Relaxed crystal structures

K2Si2O5 (I4/m), relaxed in r2SCAN:
{"group": "I4/m", "cell": {"a": 12.387, "c": 7.861}, "sites": [["K", "8h", 0.1903, 0.0726, 0.5], ["K", "8h", 0.2276, 0.1627, 0], ["Si", "16i", 0.0709, 0.3386, 0.2036], ["O", "8h", 1.1017, 0.3423, 0], ["O", "16i", 0.1045, 0.2282, 0.2871], ["O", "16i", 0.1371, 0.4411, 0.2849]]}

Na2Si2O5 (I4/m), relaxed in r2SCAN:
{"group": "I4/m", "cell": {"a": 11.484, "c": 7.567}, "sites": [["Na", "8h", 0.1841, 0.0662, 0.5], ["Na", "8h", 0.249, 0.1759, 0], ["Si", "16i", 0.0788, 0.3285, 0.2069], ["O", "8h", 0.1245, 0.3334, 0], ["O", "16i", 0.1108, 0.2113, 0.3019], ["O", "16i", 0.1443, 0.4392, 0.3018]]}

K2SrSi2O6 (C2/m), relaxed in r2SCAN:
{"group": "C2/m", "cell": {"a": 11.253, "b": 5.202, "c": 12.396, "beta": 93.9}, "sites": [["Sr", "4i", 0.3633, 0, 0.079], ["K", "4i", 0.4598, 0, 0.6413], ["K", "4i", 0.1371, 0, 0.5726], ["Si", "4i", 0.2204, 0, 0.3246], ["Si", "4i", 0.2864, 0, 0.8337], ["O", "8j", 0.2495, 0.2477, 0.2434], ["O", "4i", 0.0867, 0, 0.3583], ["O", "4i", 0.4238, 0, 0.8767], ["O", "4i", 0.1993, 0, 0.9312], ["O", "4i", 0.3213, 0, 0.422]]}

K6SrSi4O12 (C2/m), relaxed in r2SCAN:
{"group": "I2/m", "cell": {"a": 11.326, "b": 5.244, "c": 25.225, "beta": 92.1}, "sites": [["Sr", "4i", 0.3668, 0, 0.038], ["K", "4i", 0.0246, 0, 0.075], ["K", "4i", 0.5448, 0, 0.6869], ["K", "4i", 0.87, 0, 0.715], ["K", "4i", 0.3534, 0, 0.5356], ["K", "4i", 0.5329, 0, 0.1695], ["K", "4i", 0.8497, 0, 0.2159], ["Si", "4i", 0.23, 0, 0.1659], ["Si", "4i", 0.7265, 0, 0.5889], ["Si", "4i", 0.2193, 0, 0.6588], ["Si", "4i", 0.7134, 0, 0.0808], ["O", "4i", 0.0925, 0, 0.1781], ["O", "4i", 0.3224, 0, 0.2152], ["O", "4i", 0.5872, 0, 0.575], ["O", "4i", 0.8133, 0, 0.5406], ["O", "4i", 0.0877, 0, 0.6796], ["O", "4i", 0.3203, 0, 0.7051], ["O", "4i", 0.5778, 0, 0.0594], ["O", "4i", 0.8025, 0, 0.0324], ["O", "8j", 0.2626, 0.2449, 0.1261], ["O", "8j", 0.7434, 0.2468, 0.1201]]}

K6SrSi4O12 (C2/m), relaxed in PBEsol:
{"group": "I2/m", "cell": {"a": 11.289, "b": 5.237, "c": 25.339, "beta": 91.82}, "sites": [["Sr", "4i", 0.365, 0, 0.0375], ["K", "4i", 0.0219, 0, 0.0769], ["K", "4i", 0.5436, 0, 0.6869], ["K", "4i", 0.868, 0, 0.7154], ["K", "4i", 0.3516, 0, 0.5352], ["K", "4i", 0.5294, 0, 0.1672], ["K", "4i", 0.8467, 0, 0.2166], ["Si", "4i", 0.2298, 0, 0.1659], ["Si", "4i", 0.7253, 0, 0.5887], ["Si", "4i", 0.2172, 0, 0.6588], ["Si", "4i", 0.7112, 0, 0.0802], ["O", "4i", 0.0912, 0, 0.1784], ["O", "4i", 0.3229, 0, 0.215], ["O", "4i", 0.5847, 0, 0.5758], ["O", "4i", 0.8121, 0, 0.54], ["O", "4i", 0.085, 0, 0.6805], ["O", "4i", 0.32, 0, 0.7044], ["O", "4i", 0.5752, 0, 0.0582], ["O", "4i", 0.8024, 0, 0.0322], ["O", "8j", 0.2636, 0.2446, 0.1258], ["O", "8j", 0.7409, 0.2469, 0.1197]]}

Na2Si2O5 (Cmme), relaxed in r2SCAN:
{"group": "Cmme", "cell": {"a": 5.164, "b": 15.183, "c": 6.633}, "sites": [["Na", "8m", 0, 0.0689, 0.3306], ["Si", "8m", 0, 0.1468, 0.8548], ["O", "4g", 0, 0.25, 0.7891], ["O", "8j", 0.25, 0.1285, 0], ["O", "8m", 0, 0.0818, 0.6697]]}
